Relaxed structures: Si0.6875Ge0.3125/Si0.375Ge0.625 on Si0.5Ge0.5(110)

Each layer is strained to the substrate's lattice, and an alloy is one quasirandom cell.

Bulk Si0.6875Ge0.3125, strained in its (110) plane (10 Ge and 22 Si atoms), relaxed in r2SCAN+rVV10:
32
Lattice="7.8362 0 0 0 11.082 0 0 0 7.7363" pbc="T T T"
Si 1.976 4.18 0.972
Si 5.86 4.159 0.996
Si 3.921 5.512 0.971
Ge 7.833 5.559 0.976
Si 1.946 9.707 0.975
Si 5.891 9.7 0.97
Si 3.918 11.036 0.995
Si 0 11.068 0.971
Si 3.939 1.357 2.9
Si 7.815 1.38 2.869
Si 5.877 2.734 2.872
Ge 1.958 2.755 2.896
Si 0.004 6.968 2.922
Ge 3.915 6.962 2.869
Si 1.934 8.333 2.894
Si 5.902 8.327 2.898
Si 1.923 4.175 4.83
Ge 5.915 4.155 4.806
Ge 3.895 5.53 4.832
Si 0.022 5.581 4.828
Si 1.976 9.687 4.827
Si 5.86 9.681 4.832
Si 3.922 11.04 4.806
Ge 7.832 11.074 4.83
Ge 3.913 1.336 6.768
Si 0.003 1.36 6.801
Ge 1.931 2.778 6.774
Ge 5.902 2.754 6.799
Si 0.001 6.963 6.75
Ge 3.919 6.956 6.802
Si 1.939 8.338 6.776
Si 5.899 8.332 6.772

A superlattice of the two layers (60 Ge and 68 Si atoms), relaxed in r2SCAN:
128
Lattice="7.8362 0 0 0 11.082 0 0 0 31.2278" pbc="T T T"
Si 1.982 4.14 0.932
Si 3.918 5.505 0.913
Si 0.001 11.075 0.944
Si 5.853 4.138 0.963
Ge -0.001 5.508 1.006
Si 1.955 9.726 0.986
Si 5.882 9.728 1.001
Si 3.919 11.057 1.006
Si 7.816 1.381 2.847
Ge 3.911 6.953 2.828
Si 3.937 1.361 2.909
Si 5.873 2.729 2.853
Ge 1.961 2.753 2.886
Si 0.007 6.959 2.917
Si 1.934 8.329 2.882
Si 5.902 8.318 2.891
Si 1.92 4.177 4.814
Ge 5.917 4.156 4.785
Ge 3.894 5.53 4.805
Si 0.022 5.584 4.826
Si 1.976 9.679 4.817
Si 5.86 9.67 4.823
Si 3.922 11.029 4.799
Ge 7.831 11.067 4.808
Si 0.001 6.962 6.745
Ge 3.913 1.331 6.757
Si 0.003 1.353 6.782
Ge 1.931 2.774 6.754
Ge 5.903 2.751 6.781
Ge 3.918 6.954 6.782
Si 1.937 8.336 6.767
Si 5.9 8.328 6.763
Si 1.976 4.176 8.69
Si 5.859 4.155 8.717
Si 3.92 5.508 8.689
Ge 7.833 5.554 8.7
Si 1.945 9.705 8.699
Si 5.891 9.698 8.691
Si 3.918 11.033 8.72
Si 0 11.065 8.694
Si 3.939 1.354 10.623
Si 7.814 1.38 10.592
Si 5.876 2.732 10.596
Ge 1.959 2.751 10.614
Si 0.004 6.965 10.641
Ge 3.914 6.957 10.59
Si 1.934 8.329 10.615
Si 5.902 8.323 10.611
Si 1.92 4.174 12.544
Ge 5.917 4.151 12.534
Si 0.022 5.576 12.543
Si 1.974 9.69 12.542
Si 5.861 9.681 12.535
Si 3.923 11.035 12.525
Ge 3.894 5.523 12.558
Ge 7.83 11.071 12.554
Ge 3.91 1.341 14.482
Si 0.006 1.352 14.531
Ge 5.906 2.739 14.522
Ge 1.928 2.764 14.472
Si 0.003 6.965 14.452
Ge 3.917 6.98 14.506
Si 1.933 8.337 14.479
Si 5.904 8.323 14.455
Ge 7.835 5.603 16.428
Ge 5.887 9.717 16.411
Si 0.001 0.02 16.462
Ge 5.885 4.149 16.514
Ge 1.951 4.162 16.464
Ge 3.918 5.573 16.491
Ge 1.95 9.702 16.468
Si 3.918 11.073 16.45
Ge 3.952 1.35 18.428
Ge 1.959 2.748 18.441
Ge 0.024 6.971 18.441
Ge 7.803 1.353 18.459
Si 5.877 2.773 18.474
Ge 3.894 6.971 18.479
Si 1.956 8.365 18.468
Ge 5.881 8.379 18.458
Ge 1.961 4.117 20.445
Si 5.875 4.123 20.395
Ge 3.942 5.531 20.449
Ge 7.812 5.513 20.39
Si 1.96 9.73 20.384
Si 5.877 9.755 20.415
Si 0.005 11.069 20.443
Si 3.914 11.06 20.399
Ge 1.987 8.335 22.343
Ge 5.848 8.342 22.346
Si 0.025 1.353 22.374
Ge 3.892 1.353 22.367
Si 1.933 2.724 22.38
Ge 5.904 2.746 22.355
Si 3.926 6.939 22.373
Ge 7.828 6.939 22.356
Si 0.002 0.03 24.325
Ge 1.959 4.124 24.318
Ge 3.915 5.571 24.327
Ge 5.879 9.747 24.339
Si 3.919 0.016 24.35
Ge 5.876 4.13 24.374
Ge 0.003 5.556 24.35
Ge 1.96 9.725 24.371
Ge 3.95 1.356 26.33
Ge 7.806 1.355 26.329
Ge 1.962 2.751 26.327
Si 5.875 2.771 26.346
Ge 0.029 6.963 26.334
Ge 3.891 6.963 26.332
Si 1.957 8.364 26.351
Ge 5.881 8.37 26.355
Ge 1.961 4.12 28.33
Si 5.875 4.127 28.261
Ge 3.943 5.538 28.311
Ge 7.813 5.52 28.29
Si 1.962 9.718 28.276
Si 5.875 9.742 28.319
Si 0.006 11.066 28.313
Si 3.914 11.052 28.288
Si 0.022 1.355 30.241
Ge 5.901 2.757 30.229
Ge 1.992 8.333 30.248
Ge 3.895 1.344 30.257
Si 1.937 2.733 30.276
Si 3.928 6.913 30.262
Ge 7.826 6.937 30.262
Ge 5.843 8.348 30.27
